Relaxed structures from a DFT study of these cases:
- C in place of one Si atom in the top plane of the Si-terminated Mo3Si(110) surface
- C in place of one Si atom 3.2 Å below the Si-terminated Mo3Si(110) surface

They can include metastable forms, forms that only their symmetry keeps from distorting, and reference structures, such as a clean host or a free molecule. Many lattices were held, and may come from another functional. Learned potentials proposed many of the starting structures, and made any amorphous part.

A slab (1 C, 36 Mo and 15 Si atoms), relaxed in rev-vdW-DF2 with the first 16 atoms held:
52
Lattice="8.4742 0 0 -2.8247 7.9895 0 0 0 23.9" pbc="T T F"
Si 0 0 5.5
Si 4.237 0 5.5
Si -1.412 3.995 5.5
Si 2.825 3.995 5.5
Mo 6.356 1.498 6.365
Mo 0.706 2.497 6.365
Mo 0.706 5.493 6.365
Mo 3.531 6.491 6.365
Mo 2.119 0 7.23
Mo 3.531 1.997 7.23
Mo 4.943 3.995 7.23
Mo -2.119 5.992 7.23
Mo 7.768 0.499 8.095
Mo -0.706 3.495 8.095
Mo 2.119 4.494 8.095
Mo 2.119 7.49 8.095
Si 1.415 1.996 8.932
Si 5.65 1.997 8.931
Si 0.001 5.991 8.934
Si 4.24 5.99 8.932
Mo 3.51 0.51 9.833
Mo 3.543 3.487 9.826
Mo 6.339 4.51 9.833
Mo -2.101 7.478 9.84
Mo -0.698 1.997 10.656
Mo 0.709 3.996 10.67
Mo 2.118 5.989 10.67
Mo 3.534 7.982 10.656
Mo 4.941 2.498 11.535
Mo 2.12 1.505 11.565
Mo 4.937 5.489 11.565
Mo -0.701 6.488 11.558
Si -1.401 4.003 12.402
Si 2.839 3.984 12.443
Si -2.812 7.981 12.433
Si 1.408 7.976 12.402
Mo 6.431 1.445 13.211
Mo 0.625 2.557 13.281
Mo 0.793 5.431 13.282
Mo 3.447 6.548 13.281
Mo 3.589 1.967 14.132
Mo 4.991 3.95 14.132
Mo -2.114 5.988 14.138
Mo -0.701 7.987 14.138
Mo 7.773 0.496 15.068
C 5.807 1.887 15.133
Mo -0.894 3.432 15.073
Mo 2.196 4.44 15.09
Mo 2.116 7.689 15.073
Si 0.101 5.921 15.643
Si 1.344 2.033 15.655
Si 4.181 6.046 15.655

A slab (1 C, 36 Mo and 15 Si atoms), relaxed in rev-vdW-DF2 with the first 16 atoms held:
52
Lattice="8.4742 0 0 -2.8247 7.9895 0 0 0 23.9" pbc="T T F"
Si 0 0 5.5
Si 4.237 0 5.5
Si -1.412 3.995 5.5
Si 2.825 3.995 5.5
Mo 6.356 1.498 6.365
Mo 0.706 2.497 6.365
Mo 0.706 5.493 6.365
Mo 3.531 6.491 6.365
Mo 2.119 0 7.23
Mo 3.531 1.997 7.23
Mo 4.943 3.995 7.23
Mo -2.119 5.992 7.23
Mo 7.768 0.499 8.095
Mo -0.706 3.495 8.095
Mo 2.119 4.494 8.095
Mo 2.119 7.49 8.095
Si 1.41 2.001 8.93
Si 5.654 1.994 8.941
Si -0.002 5.994 8.949
Si 4.233 5.993 8.93
Mo 3.515 0.519 9.832
Mo 3.546 3.485 9.827
Mo 6.332 4.502 9.832
Mo -2.11 7.484 9.837
Mo 6.37 0.001 10.653
Mo 7.772 1.984 10.653
Mo 0.706 3.984 10.678
Mo 2.129 5.996 10.678
Mo 2.108 1.492 11.538
Mo 4.945 5.505 11.538
Mo -0.718 6.5 11.532
Mo 4.944 2.497 11.558
Si 4.243 0.002 12.421
Si 2.814 4.002 12.43
Si 7.061 3.988 12.421
Mo 6.456 1.427 13.215
Mo 0.773 5.445 13.243
Mo 0.584 2.401 13.268
Mo 3.581 6.639 13.268
C 8.191 0.201 13.518
Mo 2.048 0.034 14.06
Mo 3.52 2.004 14.112
Mo 4.934 4.004 14.112
Mo 6.301 6.047 14.06
Mo -0.79 3.571 15.03
Mo 2.178 4.453 15.033
Mo 2.02 7.544 15.03
Mo 7.848 0.443 15.421
Si 5.736 1.937 15.596
Si 0.008 5.988 15.587
Si 1.346 2.078 15.715
Si 4.14 6.028 15.715
